Relaxed structures from a DFT study of Sn on Si's site next to a vacancy of Si in Si (Fd-3m)

They can include metastable forms and reference structures, such as a clean host or a free molecule. Learned potentials proposed many of the starting structures, and made any amorphous part.

A periodic cell (Si254Sn, net moment 2 μB), relaxed in r2SCAN:
255
Lattice="-10.8885 10.8885 10.8885 10.8885 -10.8885 10.8885 10.8885 10.8885 -10.8885" pbc="T T T"
Si 9.561 9.547 -9.507
Si 8.172 10.893 -8.161
Si 10.969 8.249 -8.134
Si 9.569 6.848 -6.805
Si 6.801 14.972 -6.803
Si 10.889 5.445 -5.446
Si 13.609 8.149 -5.414
Si 8.166 8.168 -5.446
Si 10.869 10.889 -5.414
Si 4.084 4.084 -4.086
Si 14.972 4.08 -4.082
Si 6.804 6.806 -4.086
Si 12.241 6.788 -4.068
Si 9.508 9.521 -4.068
Si 6.801 12.251 -4.082
Si 4.078 14.988 -4.066
Si 5.445 2.724 -2.723
Si 16.333 2.719 -2.721
Si 8.167 5.446 -2.725
Si 13.611 5.434 -2.712
Si 5.443 8.173 -2.728
Si 10.884 8.164 -2.718
Si 8.155 10.89 -2.712
Si 5.44 13.612 -2.721
Si 2.721 16.36 -2.695
Si 4.087 1.366 -1.356
Si 14.973 1.358 -1.36
Si 6.806 4.086 -1.364
Si 12.247 4.076 -1.354
Si 17.692 4.08 -1.36
Si 4.08 6.815 -1.37
Si 9.524 6.803 -1.357
Si 14.968 6.795 -1.35
Si 6.797 9.527 -1.354
Si 12.246 9.526 -1.359
Si 9.516 12.247 -1.35
Si 4.078 12.252 -1.359
Si 6.8 14.972 -1.36
Si 10.89 -0.002 0
Si 8.183 2.729 -0.014
Si 13.611 2.717 0.004
Si 19.054 2.72 0.002
Si 2.721 2.751 -0.017
Si 10.887 5.444 0.004
Si 16.332 5.438 0.007
Si 5.45 5.462 -0.014
Si 2.719 8.169 0
Si 8.165 8.166 0.004
Si 13.607 8.166 0.004
Si 5.437 10.89 0.004
Si 10.886 10.887 0.004
Si 2.715 13.615 -0.002
Si 8.158 13.611 0.007
Si 5.441 16.333 0.002
Si 0.011 16.358 0.013
Si 0.081 0.032 0.083
Si 6.822 1.361 1.332
Si 4.082 4.101 1.332
Si 12.248 1.359 1.364
Si 17.694 1.357 1.363
Si 9.525 4.082 1.364
Si 14.969 4.079 1.367
Si 1.358 6.806 1.36
Si 6.802 6.805 1.364
Si 12.246 6.804 1.365
Si 4.08 9.527 1.364
Si 9.525 9.525 1.365
Si 6.8 12.248 1.367
Si 1.351 12.251 1.352
Si 4.078 14.973 1.363
Si 1.379 17.729 1.381
Si 4.159 -1.27 1.452
Si 1.451 1.438 1.453
Si 5.352 2.631 2.645
Si 10.89 -2.723 2.721
Si 8.161 -0.005 2.718
Si 13.611 -0.003 2.719
Si 10.886 2.721 2.726
Si 16.332 2.719 2.724
Si -0.019 2.752 2.723
Si 2.716 5.44 2.718
Si 8.122 5.401 2.722
Si 13.607 5.443 2.726
Si 10.871 8.15 2.726
Si -0.002 8.169 2.721
Si 5.441 8.165 2.726
Si 2.718 10.891 2.719
Si 8.164 10.886 2.726
Si -0.003 13.615 2.717
Si 5.44 13.611 2.724
Si 2.726 16.34 2.727
Si -2.697 16.36 2.722
Sn 3.403 0.681 3.404
Si 4.087 -4.079 4.088
Si 14.973 -4.082 4.08
Si 6.822 -1.391 4.084
Si 12.248 -1.358 4.082
Si 17.694 -1.36 4.08
Si -1.358 1.366 4.088
Si 9.519 1.356 4.079
Si 14.968 1.364 4.087
Si 6.721 4 4.052
Si 1.33 4.101 4.084
Si 12.244 4.085 4.089
Si -1.372 6.815 4.081
Si 4.077 6.798 4.079
Si 9.499 6.778 4.084
Si 14.967 6.806 4.086
Si 1.363 9.527 4.082
Si 6.806 9.523 4.089
Si 12.239 9.518 4.085
Si 4.085 12.248 4.087
Si 9.527 12.246 4.086
Si -1.361 12.252 4.08
Si -4.068 14.988 4.08
Si 1.361 14.973 4.08
Si 6.805 14.969 4.085
Si 1.451 -1.27 4.16
Si 5.445 -5.445 5.447
Si 16.333 -5.443 5.441
Si 13.611 -2.718 5.439
Si 5.352 -0.077 5.354
Si 10.886 0.004 5.443
Si 16.332 0.002 5.442
Si 2.644 2.631 5.353
Si -2.725 2.724 5.447
Si 8.13 2.702 5.425
Si 5.423 5.409 5.425
Si 16.328 5.445 5.447
Si -2.73 8.173 5.445
Si 2.724 8.165 5.443
Si 13.603 8.164 5.449
Si 0.002 10.89 5.439
Si 10.885 10.883 5.449
Si -2.723 13.612 5.441
Si 2.722 13.611 5.442
Si 8.166 13.607 5.446
Si 8.183 -2.737 5.451
Si 13.608 2.731 5.454
Si 10.875 5.44 5.452
Si -0.016 5.462 5.451
Si 8.161 8.155 5.452
Si 5.452 10.887 5.454
Si 6.721 1.329 6.723
Si 4.05 4 6.723
Si 6.806 -4.086 6.808
Si 12.247 -4.077 6.799
Si 4.082 -1.391 6.824
Si 9.525 -1.359 6.804
Si 14.969 -1.356 6.802
Si 1.33 1.361 6.824
Si 12.244 1.367 6.808
Si -1.366 4.086 6.808
Si 9.501 4.07 6.793
Si -4.088 6.806 6.806
Si 1.362 6.805 6.804
Si 6.791 6.78 6.793
Si 12.241 6.809 6.817
Si -1.356 9.527 6.799
Si 4.088 9.523 6.808
Si 9.53 9.52 6.817
Si 1.365 12.248 6.802
Si 6.82 12.246 6.822
Si -4.084 12.251 6.803
Si -1.362 14.972 6.802
Si 8.122 0 8.124
Si 5.423 2.702 8.132
Si 2.72 5.401 8.124
Si 10.888 -8.168 8.167
Si 8.167 -5.448 8.169
Si 13.611 -5.435 8.157
Si 5.449 -2.737 8.185
Si 10.887 -2.718 8.167
Si 2.716 -0.005 8.163
Si 13.607 0.004 8.166
Si -0.016 2.729 8.185
Si 10.876 2.729 8.163
Si -2.727 5.446 8.169
Si 8.162 5.441 8.164
Si -5.448 8.168 8.167
Si 0.002 8.166 8.166
Si 5.45 8.155 8.163
Si 10.9 8.179 8.192
Si -8.163 10.893 8.174
Si -2.714 10.89 8.157
Si 2.724 10.886 8.166
Si 8.192 10.888 8.194
Si 0.005 13.611 8.16
Si 12.241 -6.791 9.51
Si 9.524 -4.079 9.526
Si 6.802 -1.359 9.527
Si 12.246 -1.358 9.527
Si 4.077 1.356 9.521
Si 9.499 1.361 9.501
Si 1.362 4.082 9.527
Si 6.791 4.071 9.503
Si 12.241 4.095 9.532
Si -1.358 6.803 9.526
Si 4.082 6.778 9.501
Si 9.529 6.808 9.53
Si -4.07 9.521 9.51
Si 1.363 9.526 9.527
Si 6.815 9.52 9.532
Si -1.352 12.247 9.518
Si 9.568 -9.527 9.57
Si -6.806 6.848 9.57
Si -9.509 9.547 9.563
Si 10.884 -5.44 10.886
Si 8.165 -2.718 10.889
Si 5.442 0.004 10.887
Si 10.871 0.004 10.873
Si 2.724 2.721 10.887
Si 8.161 2.729 10.877
Si 0.002 5.444 10.889
Si 5.45 5.44 10.877
Si 2.725 8.15 10.872
Si -2.72 8.164 10.886
Si 8.19 8.179 10.901
Si -5.416 10.889 10.871
Si 5.447 10.883 10.887
Si -8.136 8.249 10.971
Si 9.508 -6.791 12.243
Si 6.797 -4.077 12.249
Si 4.08 -1.358 12.249
Si 9.525 -1.358 12.248
Si 1.362 1.359 12.249
Si 6.806 1.367 12.246
Si -1.356 4.076 12.249
Si 4.088 4.085 12.246
Si 9.53 4.095 12.243
Si -4.07 6.788 12.243
Si 1.363 6.804 12.248
Si 6.815 6.809 12.243
Si -1.361 9.526 12.248
Si 4.083 9.518 12.241
Si 8.155 -5.435 13.613
Si 5.437 -2.718 13.613
Si 2.718 -0.003 13.613
Si 8.164 0.004 13.609
Si 0.002 2.717 13.613
Si 5.452 2.731 13.61
Si -2.714 5.434 13.613
Si 2.724 5.443 13.608
Si -5.416 8.148 13.611
Si 5.447 8.164 13.605
Si 6.8 -1.356 14.97
Si 4.085 1.364 14.97
Si 1.365 4.079 14.97
Si -1.352 6.795 14.97
Si 5.44 0.002 16.334
Si 2.722 2.719 16.334
Si 0.005 5.438 16.334
Si 4.078 -1.36 17.696
Si 1.361 1.357 17.696
Si -1.362 4.08 17.694

A periodic cell (Si254Sn, charge -1, net moment 1 μB), relaxed in r2SCAN:
255
Lattice="-10.8885 10.8885 10.8885 10.8885 -10.8885 10.8885 10.8885 10.8885 -10.8885" pbc="T T T"
Si 9.526 9.531 -9.523
Si 10.89 8.17 -8.163
Si 8.168 10.895 -8.16
Si 9.527 6.807 -6.803
Si 6.813 9.529 -6.797
Si 10.889 5.449 -5.442
Si 8.181 8.171 -5.429
Si 5.449 10.895 -5.444
Si 4.084 4.089 -4.077
Si 9.527 4.085 -4.082
Si 6.806 6.806 -4.085
Si 12.25 6.808 -4.078
Si 4.087 9.531 -4.086
Si 9.552 9.527 -4.056
Si 6.811 12.265 -4.089
Si 5.439 13.641 -2.752
Si 5.443 2.728 -2.716
Si 10.887 2.72 -2.722
Si 2.723 5.448 -2.718
Si 8.165 5.447 -2.722
Si 13.609 5.437 -2.731
Si 5.446 8.169 -2.723
Si 10.929 8.17 -2.677
Si 2.725 10.89 -2.723
Si 8.176 10.898 -2.72
Si 14.968 1.363 -1.358
Si 1.361 4.083 -1.358
Si 6.803 4.087 -1.357
Si 12.246 4.083 -1.362
Si 17.694 4.074 -1.367
Si 4.084 6.81 -1.358
Si 9.526 6.806 -1.36
Si 14.966 6.788 -1.363
Si 1.365 9.529 -1.362
Si 6.808 9.534 -1.364
Si 4.087 12.267 -1.378
Si 1.366 14.974 -1.362
Si -0.001 0.002 0.002
Si 16.331 0.003 0.004
Si 2.721 2.72 0.001
Si 8.156 2.713 -0.001
Si 13.611 2.729 0.003
Si 0 5.446 0.001
Si 5.442 5.447 0.005
Si 10.865 5.428 -0.002
Si 2.722 8.167 0.003
Si 8.167 8.171 0.001
Si 0.002 10.892 -0.003
Si 5.444 10.898 -0.009
Si 2.725 13.612 -0.001
Si 0.01 16.344 0
Si 4.081 -1.358 1.362
Si 1.345 1.376 1.365
Si 6.797 1.354 1.362
Si 12.248 1.361 1.36
Si 17.692 1.367 1.367
Si 4.08 4.082 1.364
Si 9.512 4.069 1.362
Si 14.962 4.102 1.365
Si 1.36 6.806 1.366
Si 6.805 6.808 1.362
Si 12.225 6.766 1.362
Si 4.085 9.531 1.358
Si 9.533 9.521 1.368
Si 1.365 12.251 1.36
Si 6.808 12.253 1.355
Si -1.344 14.987 1.36
Si 4.087 14.975 1.358
Si 1.368 17.703 1.362
Si 16.334 -2.721 2.726
Si 2.714 0.008 2.724
Si 8.158 -0.009 2.722
Si 13.615 0.003 2.719
Si -0.026 2.748 2.722
Si 5.44 2.719 2.726
Si 10.871 2.707 2.723
Si 16.327 2.737 2.716
Si 2.718 5.441 2.729
Si 8.162 5.443 2.724
Si 13.571 5.426 2.745
Si -0.007 8.173 2.716
Si 5.441 8.163 2.725
Si 10.891 8.159 2.729
Si -2.699 10.927 2.721
Si 2.722 10.886 2.721
Si 8.167 10.888 2.718
Si 0.014 13.625 2.722
Si 5.446 13.612 2.719
Si -2.721 16.333 2.724
Si 2.729 16.34 2.722
Si 4.084 -4.079 4.087
Si 1.359 -1.355 4.09
Si 6.8 -1.365 4.087
Si 12.256 -1.362 4.074
Si 9.516 1.35 4.083
Si -1.366 1.375 4.092
Si 4.077 1.361 4.09
Si 14.975 1.368 4.081
Si 1.351 4.085 4.093
Si 6.801 4.082 4.085
Si 12.226 4.059 4.088
Si -1.396 6.825 4.064
Si 4.082 6.796 4.093
Si 9.525 6.802 4.086
Si 1.36 9.523 4.083
Si 6.805 9.527 4.081
Si 12.227 9.525 4.12
Si 4.084 12.247 4.079
Si 9.526 12.248 4.083
Si -1.338 12.266 4.086
Si 1.37 14.981 4.085
Si 5.446 -5.442 5.446
Si 8.167 -2.724 5.445
Si 13.617 -2.721 5.438
Si 10.898 0 5.434
Si 8.16 2.72 5.445
Si 13.61 2.725 5.444
Si -2.739 2.754 5.428
Si 10.882 5.439 5.45
Si -0.025 5.458 5.431
Si -2.804 8.206 5.355
Si 2.718 8.16 5.448
Si 8.162 8.165 5.446
Si -5.439 10.906 5.446
Si 0 10.888 5.443
Si 5.442 10.884 5.442
Si -2.72 13.611 5.446
Si 2.723 13.607 5.44
Si -5.442 16.331 5.442
Si 2.723 -2.717 5.451
Si 0.004 0.009 5.459
Si 5.44 -0.003 5.451
Si 2.716 2.716 5.46
Si 5.439 5.427 5.462
Si 13.573 8.143 5.46
Si 10.866 10.89 5.46
Si 9.527 -6.805 6.804
Si 6.804 -4.08 6.813
Si 12.258 -4.084 6.797
Si 4.088 -1.367 6.821
Si 9.543 -1.36 6.791
Si 1.378 1.344 6.838
Si 6.805 1.36 6.809
Si 12.254 1.362 6.804
Si -1.364 4.086 6.802
Si 4.087 4.053 6.835
Si 9.522 4.081 6.808
Si 14.975 4.132 6.756
Si -4.108 6.826 6.756
Si 1.351 6.796 6.804
Si 6.801 6.804 6.807
Si 12.227 6.801 6.828
Si -1.402 9.524 6.76
Si 4.08 9.525 6.806
Si 9.513 9.527 6.819
Si 1.361 12.247 6.806
Si 6.803 12.246 6.802
Si -4.083 12.257 6.815
Si 4.084 14.966 6.8
Si 8.188 0.004 8.144
Si -2.74 5.461 8.134
Si -0.026 8.167 8.14
Si 10.888 -8.166 8.168
Si 8.168 -5.445 8.167
Si 5.452 -2.719 8.187
Si 10.902 -2.721 8.153
Si 2.746 -0.021 8.216
Si 0.002 2.719 8.17
Si 5.44 2.673 8.216
Si 10.893 2.724 8.164
Si 2.716 5.429 8.172
Si 8.16 5.444 8.168
Si 13.61 5.445 8.163
Si -5.45 8.172 8.151
Si 5.44 8.163 8.17
Si 10.872 8.166 8.181
Si -2.724 10.886 8.161
Si 2.721 10.888 8.168
Si 8.157 10.89 8.176
Si 5.443 13.605 8.161
Si 9.526 -9.525 9.532
Si 9.549 -4.085 9.512
Si 6.841 -1.338 9.512
Si -1.337 1.348 9.541
Si 9.533 1.367 9.522
Si -4.078 4.089 9.512
Si 1.377 4.051 9.544
Si 6.805 4.081 9.528
Si -6.802 6.808 9.521
Si -1.366 6.797 9.513
Si 4.077 6.799 9.528
Si 9.516 6.806 9.539
Si -9.529 9.529 9.527
Si -4.086 9.522 9.521
Si 1.345 9.523 9.513
Si 6.798 9.527 9.534
Si -6.809 12.247 9.526
Si -1.363 12.245 9.525
Si 1.442 -1.401 9.617
Si 4.136 1.264 9.626
Si 8.165 -8.162 10.891
Si 5.447 -5.446 10.872
Si 8.188 -2.719 10.852
Si 0.034 -0.02 10.908
Si -2.713 2.72 10.879
Si 2.746 2.674 10.909
Si 8.188 2.746 10.884
Si -5.44 5.445 10.882
Si 0.004 5.43 10.88
Si 5.44 5.438 10.891
Si -8.162 8.17 10.885
Si -2.721 8.161 10.882
Si 2.713 8.165 10.881
Si 8.159 8.167 10.898
Si -5.447 10.884 10.885
Si -0.001 10.887 10.887
Si 2.805 -2.791 11.006
Si 5.516 -0.123 11.015
Si 6.722 -3.969 12.181
Si 9.524 -1.353 12.243
Si 6.843 1.379 12.227
Si -4.076 6.798 12.248
Si 1.358 6.799 12.244
Si -1.363 9.524 12.247
Si 4.081 9.526 12.246
Si 9.487 -6.761 12.253
Si 1.441 1.274 12.288
Si -1.337 4.057 12.25
Si 4.088 4.069 12.256
Si 6.8 6.802 12.254
Sn 4.763 -2.041 12.93
Si 8.085 -5.357 13.572
Si 0.04 2.678 13.608
Si 5.453 2.704 13.607
Si -2.707 5.43 13.607
Si 2.723 5.439 13.605
Si -5.443 8.163 13.61
Si 0.001 8.163 13.607
Si 2.804 -0.113 13.68
Si 4.01 -3.96 14.846
Si 6.721 -1.292 14.854
Si 6.78 -6.757 14.951
Si 4.079 1.363 14.989
Si -4.083 4.085 14.971
Si 1.362 4.079 14.969
Si 6.804 4.077 14.969
Si -1.361 6.804 14.97
Si 4.084 6.802 14.968
Si 5.391 -5.347 16.235
Si -2.723 2.723 16.33
Si 2.721 2.732 16.339
Si 0.001 5.442 16.329
Si 4.074 -1.364 17.674
Si 1.358 1.362 17.693
Si 2.723 -0.003 19.047
